BeCd2Hg2Te5 (P1)

BeCd2Hg2Te5 was built from BeCd4Te5 (I-4; itself a constructed crystal) by replacing 50% of the Cd by Hg in an ordered pattern.

Structure relaxed by r2SCAN in our DFT code. Relaxed separately: the hybrid HSE06 (our DFT code), PBEsol (our DFT code) and the machine-learned potential PET-OMat-S.

Computing times, on virtual CPUs of a shared AMD EPYC server
Method | k-points | One run
r2SCAN (our DFT code) | 5×5×5 | 3 min on 2 CPUs
PBEsol (our DFT code) | 5×5×5 | 3.7 min on 1 CPU
mBJ (VASP) | 5×5×5 | not given
mBEEF (VASP) | 5×5×5 | not given
M08-HX (VASP) | 3×3×3 | not given
HSE06 (our DFT code) | 3×3×3 | 1.8 min on 2 CPUs
PET-OMat-S | n/a | under 1 s on 1 CPU
One run is the wall time to compute the 10-atom cell from scratch, at fixed geometry with those k-points, plus any analysis of its bands, orbitals and charges, which differs between methods. Semilocal runs correct the energies, forces and stresses of HSE06 (our DFT code) for a coarse k-mesh, and a single run's time leaves them out.

Spin-orbit coupling is left out of the properties listed below, though the crystal holds Hg and Te. The HSE06 k-mesh is coarse, which can put its gap about 0.05 eV off.

The crystal is triclinic (P1). Its primitive cell in POSCAR format:
BeCd2Hg2Te5
1.0
-5.0228 5.0221 3.194
5.0245 -5.0224 3.1972
5.0275 5.027 -3.1945
Be Cd Hg Te
1 2 2 5
Direct
0 0.0002 0.9999
0.6026 0.7913 0.3939
0.2066 0.6 0.8104
0.7905 0.3986 0.1883
0.3996 0.2103 0.608
0.7505 0.2491 0.4995
0.3056 0.0347 0.9045
0.5982 0.6945 0.7302
0.1334 0.4026 0.0953
0.9631 0.8687 0.2702

Be has 4 Te at 2.47 Å; Cd has 4 Te at 2.82 to 2.85 Å; Hg has 4 Te at 2.83 to 2.86 Å.

Property | r2SCAN | HSE06 | PBEsol | PET-OMat-S
Band gap (eV) | 0.88 | 1.27 | 0.50 | n/a
Formation energy (eV/atom) | −0.384 | −0.435 | −0.269 | −0.308
Volume per atom (Å³) | 32.28 | 32.17 | 31.31 | 33.22
Bulk modulus (GPa) | n/a | n/a | n/a | 37
Harmonic-mean electron mass (m_e) | 0.076 | 0.090 | 0.046 | n/a
Harmonic-mean hole mass (m_e) | 0.17 | 0.19 | 0.12 | n/a

In r2SCAN the gap is direct; the valence edge is mainly Te p. M08-HX typically makes a semiconductor's gap 2.1 eV too wide. The hybrid M08-HX in the program VASP disagrees on the band gap, giving 3.59 eV.

At 0 K, r2SCAN finds no imaginary vibration at the zone centre.